Relaxed point defects in InZnSnN3 (C222)

Each is one defect in a periodic cell, named by the atoms that it adds and removes. Nearby atoms may have rearranged, and its site needn't be the most stable one. Unless it was free, the lattice is the bulk crystal's, which may come from another functional.

One interstitial N atom (In12N37Sn12Zn12, charge -1), loosely relaxed in r2SCAN+rVV10:
73
Lattice="0 0 9.6022 -7.2461 -7.2658 0 7.2461 -7.2658 0" pbc="T T T"
Zn 2.39 -12.057 0.015
Zn 0.012 -9.716 0.024
In -2.43 -7.26 0.015
In 2.505 -7.228 0.016
Zn 0.029 -4.776 0.022
Zn -2.402 -2.473 0.028
Zn 2.422 -2.478 0.049
In 0.014 -0.071 0.086
Zn -2.521 -11.954 0.155
N 1.212 -13.22 1.214
N -1.208 -10.829 1.244
N -3.64 -8.552 1.225
N 1.226 -8.532 1.183
N -1.179 -5.957 1.172
N -3.627 -3.64 1.194
N 1.213 -3.63 1.247
N 3.55 -5.922 1.334
N -1.211 -1.393 1.275
Sn -0.008 -12.052 2.413
Sn 2.428 -9.703 2.391
In -4.847 -7.254 2.445
In 0.019 -7.243 2.401
In 4.86 -7.243 2.375
Sn -2.393 -4.803 2.384
Sn -2.422 -9.683 2.462
Sn 2.375 -4.774 2.519
Sn 0.004 -2.491 2.491
N -1.213 -13.211 3.635
N 1.211 -10.857 3.608
N 3.651 -8.559 3.613
N -1.196 -8.505 3.635
N -3.591 -5.96 3.592
N -3.621 -10.86 3.682
N 1.163 -5.963 3.695
N -1.207 -3.689 3.663
N 1.217 -1.297 3.666
Zn 2.482 -12.021 4.725
Zn -2.398 -12.046 4.827
Zn 0.021 -9.662 4.779
In 2.444 -7.26 4.811
In -2.423 -7.234 4.847
Zn -2.418 -2.491 4.785
In -0.015 -14.513 4.859
Zn -0.016 -4.81 4.882
Zn 2.418 -2.44 4.865
N -1.203 -10.814 5.949
N -5.906 -5.924 5.858
N 3.623 -10.891 5.992
N -3.639 -8.531 6.038
N 1.216 -8.544 6.009
N 3.661 -5.953 6.007
N 1.223 -3.64 6.021
N -1.224 -1.371 5.958
N -1.21 -5.959 6.062
Sn 0.138 -11.963 7.036
Sn -2.403 -9.695 7.222
Sn 2.426 -9.717 7.219
In 4.818 -7.315 7.202
In -4.906 -7.236 7.236
In 0.026 -7.247 7.248
Sn -2.441 -4.789 7.239
Sn 2.458 -4.789 7.231
Sn 0.001 -2.458 7.223
N -0.652 -13.56 7.884
N -3.609 -10.854 8.441
N 1.212 -10.864 8.427
N -1.186 -8.552 8.446
N 3.629 -8.62 8.441
N -3.659 -5.956 8.443
N 1.242 -5.942 8.445
N -1.202 -3.636 8.441
N 1.247 -1.363 8.46
N 5.506 -6.254 9.005

One interstitial N atom (In12N37Sn12Zn12, charge -3), loosely relaxed in r2SCAN+rVV10:
73
Lattice="0 0 9.6022 -7.2461 -7.2658 0 7.2461 -7.2658 0" pbc="T T T"
In -0.037 -14.483 0.032
Zn 2.384 -12.018 0.039
Zn 4.807 -9.707 0.036
In -2.374 -7.316 0.034
Zn 0.022 -4.823 0.037
Zn 2.448 -2.516 0.038
In 2.417 -7.261 0.128
N 0.991 -8.769 0.954
N 3.836 -5.744 0.954
N 1.206 -13.208 1.217
N -1.207 -10.901 1.187
N 3.586 -10.844 1.201
N -3.621 -8.591 1.216
N -1.196 -5.972 1.21
N 1.242 -3.685 1.203
N -1.221 -1.288 1.207
Sn 0.004 -12.025 2.424
Sn -2.423 -9.779 2.423
Sn 2.415 -9.509 2.404
In -4.831 -7.266 2.402
In 0.13 -7.27 2.4
N 2.419 -7.269 2.394
In 4.693 -7.263 2.4
Sn 2.417 -5.021 2.399
Sn -2.422 -4.754 2.382
Sn 0.002 -2.506 2.381
N -1.22 -13.241 3.598
N 1.243 -10.847 3.603
N -1.197 -8.563 3.596
N -3.622 -5.94 3.589
N 3.585 -3.687 3.605
N -1.207 -3.631 3.619
N 1.207 -1.325 3.588
N 0.995 -5.772 3.848
N 3.837 -8.779 3.852
In 2.419 -7.273 4.677
Zn 2.448 -12.016 4.768
Zn 0.022 -9.709 4.768
In -2.375 -7.217 4.769
Zn 4.806 -4.825 4.769
Zn 2.384 -2.513 4.766
In -0.036 -0.047 4.77
Zn -0.103 -4.688 4.952
Zn -2.311 -2.583 4.964
N 1.252 -13.267 5.904
N -1.208 -10.901 5.912
N -3.67 -8.526 5.896
N 1.207 -8.563 5.978
N 3.623 -5.974 5.978
N -1.258 -5.951 6.088
N -3.618 -3.699 6.084
N 1.202 -3.577 6.071
N -1.153 -1.315 6.088
Sn 0.03 -12.087 7.08
Sn -2.446 -9.704 7.073
Sn 2.417 -9.706 7.205
In -4.83 -7.265 7.204
In 0.027 -7.267 7.203
In 4.805 -7.266 7.203
Sn 2.415 -4.826 7.203
Sn -2.443 -4.828 7.333
Sn 0.03 -2.445 7.326
N -1.155 -13.215 8.318
N 1.203 -10.956 8.335
N -3.619 -10.833 8.323
N -1.258 -8.584 8.318
N 3.624 -8.557 8.432
N 1.206 -5.97 8.429
N -3.668 -6.005 8.511
N -1.207 -3.631 8.495
N 1.253 -1.266 8.503
Zn -2.31 -11.947 9.441
Zn -0.107 -9.847 9.451

One interstitial N atom (In12N37Sn12Zn12, charge +2, atomic moments summing to 0.8 μB), loosely relaxed in r2SCAN+rVV10:
73
Lattice="0 0 9.6022 -7.2461 -7.2658 0 7.2461 -7.2658 0" pbc="T T T"
Zn 2.411 -12.067 0.018
Zn 0.016 -9.757 0.035
In -7.24 -7.269 0.031
In -2.431 -7.261 0.027
In 2.441 -7.275 0.027
Zn -0.016 -4.778 0.039
Zn -2.412 -2.467 0.02
Zn -2.169 -12.309 0.31
Zn 2.167 -2.228 0.308
N 1.22 -13.226 1.215
N 1.202 -8.568 1.198
N -1.202 -5.963 1.204
N -3.624 -3.635 1.173
N -1.215 -1.306 1.211
N -1.159 -10.901 1.257
N -3.634 -8.532 1.258
N 3.637 -6.001 1.265
N 1.16 -3.634 1.262
Sn -2.414 -9.733 2.441
Sn 2.426 -9.739 2.393
In -0.001 -7.266 2.4
Sn -2.434 -4.796 2.396
Sn 2.409 -4.802 2.447
Sn 0.043 -12.081 2.477
In 4.852 -7.307 2.477
In -4.849 -7.227 2.476
Sn -0.049 -2.455 2.479
N 1.251 -10.895 3.649
N -1.186 -8.571 3.636
N 3.64 -8.611 3.635
N 1.188 -5.967 3.644
N -3.639 -5.926 3.644
N 3.623 -3.633 3.648
N 1.207 -1.3 3.648
N -1.203 -13.236 3.654
N -1.252 -3.642 3.651
Zn -2.411 -12.073 4.785
Zn 0.067 -9.717 4.772
In -7.242 -7.268 4.85
In 2.399 -7.331 4.774
In -2.39 -7.205 4.773
Zn -0.068 -4.818 4.776
Zn 2.409 -2.459 4.786
Zn 2.42 -12.054 4.853
Zn -2.425 -2.48 4.85
N -1.151 -10.939 5.94
N 1.15 -3.595 5.94
N 1.223 -13.236 6.03
N 1.192 -8.567 6.029
N -3.634 -8.541 5.952
N -1.191 -5.967 6.037
N 3.636 -5.991 5.954
N -3.624 -3.633 6.027
N -1.223 -1.296 6.023
Sn -2.216 -9.57 6.975
Sn 2.209 -4.971 6.975
Sn 0.018 -12.075 7.234
Sn 2.417 -9.727 7.239
In -4.82 -7.267 7.224
In 4.817 -7.266 7.224
Sn -2.422 -4.802 7.24
Sn -0.027 -2.46 7.231
In 0.004 -7.266 7.254
N 3.621 -3.635 8.035
N -1.225 -13.223 8.447
N 1.206 -10.898 8.447
N 3.641 -8.566 8.438
N -3.637 -5.971 8.442
N 1.228 -1.318 8.439
N -1.202 -8.59 8.453
N 1.206 -5.945 8.461
N -1.205 -3.637 8.45
N 3.617 -3.643 9.233

One interstitial N atom (In12N37Sn12Zn12, charge -2, atomic moments summing to 0.8 μB), loosely relaxed in r2SCAN+rVV10:
73
Lattice="0 0 9.6022 -7.2461 -7.2658 0 7.2461 -7.2658 0" pbc="T T T"
In -0.025 -14.485 0.026
Zn 2.39 -12.021 0.032
In -2.383 -7.296 0.024
Zn 0.019 -4.814 0.032
Zn -2.426 -2.451 0.025
Zn 2.449 -2.498 0.035
In 2.409 -7.279 0.085
N 0.986 -8.782 0.932
N 3.78 -5.8 1.044
N 1.213 -13.202 1.212
N -1.204 -10.891 1.19
N 3.604 -10.853 1.198
N -3.616 -8.578 1.213
N -1.193 -5.965 1.209
N 1.232 -3.664 1.196
N -1.221 -1.287 1.196
N 2.298 -7.471 2.337
Sn 0.007 -12.029 2.422
Sn -2.414 -9.751 2.423
Sn 2.418 -9.579 2.408
In -4.829 -7.259 2.402
In 0.084 -7.278 2.397
In 4.721 -7.282 2.408
Sn 2.409 -4.939 2.403
Sn -2.419 -4.765 2.391
Sn -0.003 -2.487 2.382
N -1.218 -13.234 3.596
N 1.235 -10.852 3.615
N -1.191 -8.556 3.613
N -3.624 -5.94 3.599
N 3.601 -3.661 3.607
N -1.204 -3.629 3.621
N 1.208 -1.316 3.589
N 3.852 -8.721 3.837
N 1.077 -5.784 3.802
In 2.424 -7.286 4.703
Zn -2.435 -12.082 4.769
Zn 2.446 -12.022 4.778
Zn 0.012 -9.718 4.783
In -2.387 -7.221 4.785
Zn 2.385 -2.498 4.77
In -0.024 -0.031 4.777
Zn -0.062 -4.702 4.911
Zn -2.298 -2.55 4.954
N 1.244 -13.251 5.925
N -1.214 -10.9 5.931
N -3.667 -8.529 5.916
N 1.208 -8.561 5.98
N 3.627 -5.971 5.977
N -1.23 -5.943 6.055
N -3.61 -3.674 6.058
N 1.21 -3.582 6.06
N -1.14 -1.304 6.086
Sn 0.012 -12.087 7.108
Sn -2.456 -9.714 7.096
Sn 2.418 -9.711 7.205
In -4.828 -7.255 7.207
In 0.021 -7.265 7.202
In 4.816 -7.264 7.2
Sn 2.418 -4.823 7.201
Sn -2.428 -4.816 7.297
Sn 0.041 -2.443 7.316
N 1.2 -10.947 8.346
N -1.264 -8.574 8.323
N -1.181 -13.21 8.355
N -3.621 -10.856 8.356
N 3.632 -8.561 8.426
N 1.208 -5.968 8.429
N -3.653 -5.981 8.487
N -1.199 -3.632 8.478
N 1.258 -1.262 8.497
Zn -0.138 -9.855 9.427
Zn -2.353 -11.98 9.514

One interstitial Zn atom (In12N36Sn12Zn13, charge +2), relaxed in r2SCAN+rVV10:
73
Lattice="0 0 9.6022 -7.2461 -7.2658 0 7.2461 -7.2658 0" pbc="T T T"
In 0.007 -14.513 0.007
Zn 2.419 -12.062 0.01
Zn 0.003 -9.742 0.009
In 2.428 -7.421 0.01
In -2.399 -7.243 0.004
Zn -0.147 -4.791 0.025
Zn 2.424 -4.668 0.015
Zn -2.406 -2.48 0.012
N 1.227 -13.219 1.189
N -1.196 -10.885 1.212
N 1.186 -8.601 1.219
N -3.598 -8.534 1.223
N -1.189 -5.973 1.223
N 3.536 -5.9 1.218
N -3.61 -3.643 1.18
N -1.214 -1.296 1.173
N 1.253 -3.669 1.278
Sn 0.025 -12.063 2.411
Sn 2.427 -9.763 2.408
Sn -2.405 -9.722 2.428
In 0.007 -7.28 2.424
In 4.832 -7.255 2.389
In -4.821 -7.227 2.424
Sn -2.418 -4.798 2.416
Sn -0.01 -2.434 2.414
Sn 2.398 -4.809 2.69
N -1.21 -13.228 3.586
N 1.212 -10.895 3.639
N -1.189 -8.574 3.636
N 3.653 -8.583 3.579
N -3.614 -5.952 3.641
N -1.199 -3.625 3.61
N 1.223 -1.284 3.599
N -3.581 -10.856 3.713
N 1.152 -6.017 3.737
In -0.004 -14.526 4.797
Zn -2.325 -12.06 4.801
Zn 2.418 -12.061 4.809
Zn 0.006 -9.734 4.819
Zn -4.826 -9.642 4.81
In 2.426 -7.371 4.811
In -2.394 -7.257 4.817
Zn -0.076 -4.791 4.825
Zn -2.409 -2.47 4.799
N 3.695 -6.015 5.894
N 1.18 -3.587 5.913
N 1.211 -13.219 5.977
N -1.198 -10.893 6.011
N 1.197 -8.585 6.037
N -3.621 -8.549 6.014
N -1.191 -5.964 6.037
N -3.613 -3.635 5.978
N -1.21 -1.309 5.978
Sn 2.446 -4.804 6.937
Sn 0.018 -12.065 7.204
Sn 2.42 -9.768 7.21
Sn -2.387 -9.697 7.198
In 0.017 -7.255 7.228
In 4.845 -7.282 7.196
In -4.822 -7.222 7.188
Sn -2.425 -4.796 7.21
Sn 0.001 -2.454 7.194
N -1.208 -13.238 8.401
N 1.208 -10.906 8.441
N -1.183 -8.563 8.44
N 3.665 -8.605 8.397
N -3.628 -5.951 8.432
N 1.318 -5.905 8.404
N 3.595 -3.658 8.352
N -1.199 -3.622 8.414
N 1.206 -1.268 8.389
Zn -2.244 -12.053 9.601
Zn -4.799 -9.46 9.585

One interstitial Sn atom (In12N36Sn13Zn12, charge +4), loosely relaxed in r2SCAN+rVV10:
73
Lattice="0 0 9.6022 -7.2461 -7.2658 0 7.2461 -7.2658 0" pbc="T T T"
Sn -2.258 -12.074 0.007
In -7.146 -7.314 0.028
In -2.361 -7.268 0.002
Zn -4.751 -4.811 0.008
Zn -0.324 -4.8 0.026
Zn -2.363 -2.502 0.016
Zn -4.775 -9.486 0.062
N 1.288 -13.238 1.174
N -1.125 -10.889 1.235
N -3.527 -8.555 1.239
N 1.245 -8.605 1.225
N 3.576 -5.871 1.162
N -3.557 -3.66 1.187
N -1.179 -1.308 1.169
N -1.169 -6.006 1.257
N 1.334 -3.594 1.327
Sn 0.126 -12.114 2.447
Sn 2.481 -9.781 2.411
In -4.771 -7.255 2.429
In 0.082 -7.273 2.431
In 4.874 -7.303 2.417
Sn -2.392 -4.815 2.447
Sn 0.002 -2.432 2.447
Sn -2.339 -9.68 2.486
Sn 2.459 -4.756 2.707
N -1.163 -13.25 3.571
N 1.267 -10.909 3.648
N 3.704 -8.611 3.591
N -3.584 -5.979 3.65
N -1.153 -3.654 3.626
N 1.275 -1.307 3.605
N -3.486 -10.862 3.733
N -1.097 -8.568 3.66
N 1.247 -6.01 3.717
Zn -2.259 -12.093 4.803
Zn -4.773 -9.657 4.814
Zn 0.075 -9.75 4.83
In 2.477 -7.39 4.805
In -7.19 -7.28 4.793
In -2.342 -7.255 4.815
Zn -4.768 -4.818 4.816
Zn -0.003 -4.806 4.819
Zn -2.346 -2.495 4.81
N 3.778 -6.052 5.891
N 1.268 -3.618 5.921
N 1.263 -13.247 5.978
N -1.151 -10.918 6.015
N -3.577 -8.556 6.002
N 1.254 -8.602 6.038
N -1.13 -5.97 6.019
N -3.566 -3.648 5.963
N -1.125 -1.339 5.975
Sn 2.502 -4.873 6.914
Sn 0.115 -12.056 7.172
Sn 2.483 -9.784 7.2
Sn -2.342 -9.69 7.158
In 4.904 -7.351 7.161
In 0.029 -7.3 7.199
In -4.766 -7.238 7.197
Sn -2.385 -4.817 7.179
Sn 0.08 -2.483 7.189
N 1.368 -5.991 8.337
N -1.133 -13.265 8.399
N 1.273 -10.922 8.446
N -1.148 -8.604 8.446
N 3.735 -8.632 8.392
N -3.566 -5.966 8.426
N 3.646 -3.71 8.403
N -1.173 -3.616 8.377
N 1.285 -1.307 8.394
Zn 0.1 -9.725 9.587
In 2.468 -7.472 9.57
Zn 2.098 -4.719 9.594

One interstitial Sn atom (In12N36Sn13Zn12, charge +2), loosely relaxed in r2SCAN+rVV10:
73
Lattice="0 0 9.6022 -7.2461 -7.2658 0 7.2461 -7.2658 0" pbc="T T T"
In -0.002 -14.518 0.029
Zn 2.398 -12.074 0.022
Zn -2.412 -2.463 0.009
Sn 3.389 -4.25 0.447
N 1.195 -13.207 1.219
N 1.185 -8.602 1.205
N -3.638 -8.515 1.191
N -1.156 -5.982 1.178
N -3.624 -3.637 1.15
N -1.215 -1.295 1.179
N 1.287 -3.794 1.269
N -0.951 -10.788 1.393
N 3.269 -6.124 1.45
Sn -2.392 -4.794 2.345
Sn -2.497 -9.806 2.424
Sn 2.438 -9.743 2.387
In -0.063 -7.361 2.404
In 4.821 -7.266 2.416
In -4.816 -7.217 2.43
Sn 0.032 -2.461 2.367
Sn 0.118 -12.078 2.586
Sn 2.192 -4.932 2.854
N -1.227 -13.234 3.632
N -1.284 -8.633 3.613
N 3.653 -8.605 3.606
N -3.582 -5.927 3.591
N -1.204 -3.618 3.56
N 1.222 -1.294 3.579
N 1.3 -10.854 3.714
N 3.562 -3.67 3.743
N 0.969 -6.156 3.866
Zn -2.418 -12.102 4.821
Zn -0.019 -9.723 4.785
In 2.394 -7.441 4.844
In -2.411 -7.247 4.782
Zn -4.706 -4.76 4.798
Zn -0.202 -4.804 4.85
Zn -2.404 -2.483 4.785
Zn 2.372 -2.404 4.827
In -0.018 -0.045 4.793
N 1.264 -13.219 5.857
N -1.226 -10.915 5.946
N 3.585 -6.008 5.924
N 1.066 -3.595 5.868
N -3.648 -8.532 5.956
N -3.569 -3.627 6.03
N -1.269 -1.28 5.985
N 1.161 -8.649 6.058
N -1.263 -5.991 6.069
Sn 0.091 -12.047 7.042
Sn 2.258 -4.843 6.966
Sn -2.432 -9.719 7.109
In -4.813 -7.188 7.124
Sn 2.443 -9.756 7.233
In -0.026 -7.299 7.207
In 4.786 -7.241 7.192
Sn -0.065 -2.452 7.172
Sn -2.421 -4.803 7.28
N 3.298 -3.48 8.11
N -1.116 -13.229 8.293
N 1.108 -1.165 8.285
N 1.198 -10.939 8.41
N -1.234 -8.633 8.415
N 3.646 -8.562 8.431
N 1.219 -5.951 8.381
N -3.659 -5.972 8.455
N -1.181 -3.625 8.462
Zn -4.833 -9.225 9.399
Zn -1.384 -11.936 9.589
Zn 0.072 -9.681 9.576
In -2.381 -7.254 9.597
In 2.336 -7.344 9.577
Zn 0.016 -4.827 9.596

One interstitial Sn atom (In12N36Sn13Zn12, charge +3, atomic moments summing to 0.8 μB), loosely relaxed in r2SCAN+rVV10:
73
Lattice="0 0 9.6022 -7.2461 -7.2658 0 7.2461 -7.2658 0" pbc="T T T"
Zn 2.394 -12.078 0.021
In 7.236 -7.258 0.015
Zn -2.413 -2.47 0.006
Sn 3.302 -4.317 0.377
N -3.626 -3.641 1.148
N 1.174 -13.203 1.212
N 1.178 -8.61 1.215
N -3.634 -8.546 1.197
N -1.153 -5.978 1.175
N -1.21 -1.305 1.173
N 1.321 -3.79 1.261
N -1.057 -10.803 1.371
N 3.301 -6.1 1.447
Sn -2.392 -4.794 2.342
Sn 2.437 -9.756 2.389
In -0.057 -7.345 2.406
In 4.84 -7.287 2.429
In -4.826 -7.209 2.424
Sn 0.035 -2.456 2.37
Sn -2.494 -9.754 2.474
Sn 0.087 -12.078 2.573
Sn 2.204 -4.917 2.873
N -1.233 -13.238 3.632
N -1.258 -8.611 3.637
N 3.648 -8.606 3.599
N -3.582 -5.933 3.583
N -1.192 -3.624 3.554
N 1.229 -1.294 3.575
N 1.273 -10.859 3.697
N 3.578 -3.661 3.73
N 0.985 -6.147 3.863
Zn -2.406 -12.099 4.823
Zn -0.008 -9.721 4.803
In 2.399 -7.443 4.845
In -2.404 -7.227 4.796
Zn -4.727 -4.773 4.785
Zn -2.405 -2.491 4.782
Zn 2.382 -2.392 4.827
In -0.015 -0.046 4.791
Zn -0.195 -4.8 4.852
N 1.258 -13.225 5.861
N 3.595 -6.003 5.918
N 1.087 -3.589 5.87
N -1.226 -10.911 5.952
N -3.638 -8.532 5.958
N -3.581 -3.638 6.017
N -1.265 -1.291 5.974
N 1.168 -8.639 6.069
N -1.247 -5.98 6.081
Sn 0.087 -12.051 7.043
Sn 2.276 -4.838 6.955
Sn -2.399 -9.688 7.113
In -4.811 -7.189 7.125
Sn 2.436 -9.771 7.234
In -0.007 -7.279 7.222
In 4.78 -7.261 7.177
Sn -0.065 -2.456 7.171
Sn -2.429 -4.802 7.281
N 3.318 -3.453 8.128
N -1.135 -13.239 8.278
N 1.109 -1.168 8.281
N 1.185 -10.944 8.418
N -1.217 -8.612 8.425
N 3.646 -8.574 8.426
N 1.268 -5.926 8.408
N -3.661 -5.976 8.459
N -1.181 -3.628 8.458
Zn -4.86 -9.207 9.432
Zn -1.399 -11.965 9.575
Zn 0.058 -9.683 9.579
In 2.343 -7.375 9.584
In -2.384 -7.255 9.6
Zn 0.006 -4.823 9.59

One interstitial In atom (In13N36Sn12Zn12, charge +3), loosely relaxed in r2SCAN+rVV10:
73
Lattice="0 0 9.6022 -7.2461 -7.2658 0 7.2461 -7.2658 0" pbc="T T T"
In -2.204 -12.069 0
Zn 0.093 -9.739 -0.001
Zn -4.775 -9.484 0.03
In -7.156 -7.295 0.02
In -2.358 -7.28 0.005
Zn -4.767 -4.82 0.014
Zn -0.199 -4.805 0.026
Zn -2.358 -2.494 0.018
N 1.278 -13.236 1.194
N -3.538 -8.568 1.237
N 1.243 -8.607 1.225
N -1.156 -6.006 1.231
N 3.547 -5.908 1.209
N -3.563 -3.657 1.179
N -1.179 -1.299 1.175
N -1.085 -10.855 1.273
N 1.294 -3.644 1.297
Sn 2.481 -9.777 2.411
In -4.768 -7.254 2.428
In 0.062 -7.288 2.429
In 4.868 -7.284 2.412
Sn -2.381 -4.818 2.416
Sn 0.009 -2.438 2.432
Sn 0.118 -12.091 2.459
Sn -2.341 -9.704 2.48
Sn 2.438 -4.787 2.698
N -1.161 -13.248 3.584
N 3.704 -8.608 3.593
N -3.569 -5.972 3.635
N -1.156 -3.657 3.611
N 1.273 -1.308 3.598
N -3.515 -10.873 3.723
N 1.283 -10.902 3.664
N -1.118 -8.57 3.669
N 1.215 -6.023 3.729
Zn -2.277 -12.092 4.803
Zn -4.782 -9.663 4.811
Zn 0.071 -9.744 4.831
In 2.47 -7.391 4.805
In -7.192 -7.285 4.796
In -2.345 -7.25 4.82
Zn -4.745 -4.805 4.811
Zn -0.023 -4.813 4.821
Zn -2.351 -2.502 4.802
N 3.75 -6.043 5.895
N 1.234 -3.612 5.908
N -1.151 -10.92 6.006
N -3.578 -8.558 5.997
N 1.252 -8.6 6.046
N -5.96 -5.976 5.952
N -1.139 -5.972 6.04
N -3.556 -3.646 5.985
N -1.143 -1.342 5.966
Sn 2.478 -4.849 6.918
Sn 0.112 -12.076 7.161
Sn 2.48 -9.78 7.212
Sn -2.35 -9.705 7.163
In 0.039 -7.294 7.217
In 4.899 -7.333 7.162
In -4.771 -7.242 7.191
Sn -2.38 -4.815 7.212
Sn 0.06 -2.478 7.192
N -1.097 -13.301 8.348
N 1.268 -10.931 8.439
N -1.148 -8.61 8.442
N 3.727 -8.618 8.398
N -3.576 -5.976 8.436
N 1.343 -5.949 8.375
N 3.609 -3.676 8.352
N -1.162 -3.624 8.406
N 1.272 -1.3 8.388
In 2.463 -7.453 9.586
Zn 2.285 -4.7 9.596

N in place of one Zn atom (In12N37Sn12Zn11, charge +1), loosely relaxed in r2SCAN+rVV10:
72
Lattice="0 0 9.6022 -7.2461 -7.2658 0 7.2461 -7.2658 0" pbc="T T T"
N -0.218 -9.226 1.059
N 3.555 -6.03 1.136
N 1.204 -3.635 1.148
N -1.214 -1.309 1.146
N 1.255 -13.235 1.154
N 1.063 -8.837 1.24
N -3.622 -8.573 1.151
N -1.174 -5.983 1.169
N -3.592 -3.675 1.162
N -0.708 -10.392 1.378
In 4.851 -7.262 2.334
Sn 2.399 -4.801 2.349
Sn 0.172 -12.078 2.441
In -4.818 -7.278 2.38
Sn -2.398 -4.84 2.383
Sn -0.007 -2.466 2.361
Sn 2.507 -9.869 2.477
Sn -2.48 -9.632 2.467
In -0.098 -7.173 2.539
N -1.207 -13.171 3.513
N 3.652 -8.557 3.554
N -3.633 -5.973 3.6
N 1.241 -5.96 3.611
N 3.639 -3.671 3.572
N -1.202 -3.635 3.577
N 1.204 -1.307 3.572
N 1.275 -10.925 3.73
N -1.223 -8.553 3.697
In 0 -14.519 4.768
Zn -2.398 -12.075 4.786
Zn 0.001 -9.746 4.843
In 2.445 -7.292 4.793
Zn -0.011 -4.774 4.779
Zn -2.394 -2.486 4.781
Zn 2.385 -2.463 4.771
In -2.467 -7.244 4.872
Zn -4.784 -4.847 4.888
N -3.695 -8.604 5.95
N -1.186 -5.924 5.943
N 1.194 -3.63 5.95
N 1.189 -13.254 5.988
N -1.22 -10.933 5.963
N 1.233 -8.581 5.957
N 3.641 -5.969 5.97
N -3.576 -3.621 5.967
N -1.223 -1.289 5.958
In -0.029 -7.302 7.128
Sn 0.012 -12.035 7.221
Sn 2.391 -9.783 7.193
Sn -2.429 -9.737 7.158
In -4.823 -7.261 7.202
In 4.81 -7.299 7.194
Sn -2.402 -4.806 7.197
Sn 2.371 -4.825 7.152
Sn -0.003 -2.452 7.182
N -1.267 -8.528 8.254
N -1.226 -13.234 8.416
N 1.272 -10.967 8.384
N 3.588 -8.591 8.432
N -3.597 -5.979 8.407
N 1.152 -5.984 8.379
N -1.2 -3.62 8.405
N 3.586 -3.649 8.379
N 1.219 -1.308 8.4
Zn 4.594 -5.02 9.363
Zn 2.432 -12.068 9.54
In -2.349 -7.313 9.547
In 2.287 -7.337 9.543
In -7.232 -7.268 9.585
Zn -0.008 -4.793 9.572
Zn -2.415 -2.477 9.583
Zn 2.409 -2.472 9.573

N in place of one Zn atom (In12N37Sn12Zn11, charge +3), loosely relaxed in r2SCAN+rVV10:
72
Lattice="0 0 9.6022 -7.2461 -7.2658 0 7.2461 -7.2658 0" pbc="T T T"
In 2.405 -7.347 0.028
Zn 0 -4.789 0.016
Zn -2.41 -2.474 0.001
N -0.994 -9.807 0.061
In -2.504 -7.113 0.133
N -1.157 -10.619 0.912
N 1.247 -13.224 1.147
N -3.635 -8.575 1.169
N 1.218 -8.552 1.245
N 3.652 -5.962 1.189
N -1.165 -5.949 1.235
N -3.6 -3.642 1.191
N 1.232 -3.642 1.18
N -1.196 -1.317 1.18
Sn 2.451 -9.684 2.368
In -4.848 -7.257 2.422
In 0.047 -7.278 2.412
In 4.846 -7.289 2.378
Sn -2.402 -4.769 2.434
Sn 2.394 -4.844 2.391
Sn 0.006 -2.483 2.388
Sn 0.194 -12.15 2.503
Sn -2.578 -9.601 2.586
N -1.194 -13.199 3.56
N 1.249 -10.852 3.63
N -1.192 -8.569 3.641
N 3.691 -8.581 3.629
N -3.629 -5.96 3.609
N 3.613 -3.691 3.644
N -1.174 -3.638 3.642
N 1.235 -1.324 3.599
N 1.212 -5.965 3.659
Zn 2.454 -12.069 4.838
Zn 0.015 -9.738 4.804
In 2.452 -7.3 4.78
In -2.407 -7.217 4.815
Zn 4.842 -4.878 4.783
Zn 0.014 -4.794 4.793
Zn -2.396 -2.474 4.81
Zn 2.345 -2.499 4.808
In 0.007 -0.034 4.798
N 1.226 -13.252 5.94
N -1.167 -10.945 5.952
N -3.628 -8.56 5.966
N 1.201 -8.604 6.002
N -1.191 -5.98 6.03
N 3.641 -5.978 5.992
N -3.592 -3.634 5.969
N 1.206 -3.641 6.004
N -1.193 -1.314 5.983
Sn -2.556 -9.919 7.002
In 0.142 -7.185 7.107
Sn 0.064 -12.088 7.21
Sn 2.424 -9.775 7.233
In -4.849 -7.262 7.194
In 4.838 -7.308 7.187
Sn 2.375 -4.857 7.182
Sn -2.402 -4.771 7.211
Sn 0.002 -2.46 7.22
N -1.201 -13.239 8.392
N 1.278 -10.981 8.381
N 3.647 -8.585 8.408
N -3.598 -5.995 8.379
N 3.604 -3.665 8.405
N -1.19 -3.636 8.436
N 1.24 -1.305 8.416
N 1.203 -5.984 8.465
N -1.081 -8.98 8.824
Zn 4.66 -5.029 9.419
Zn 2.443 -12.009 9.585
Zn 2.394 -2.486 9.586
In -0.001 -0.015 9.59
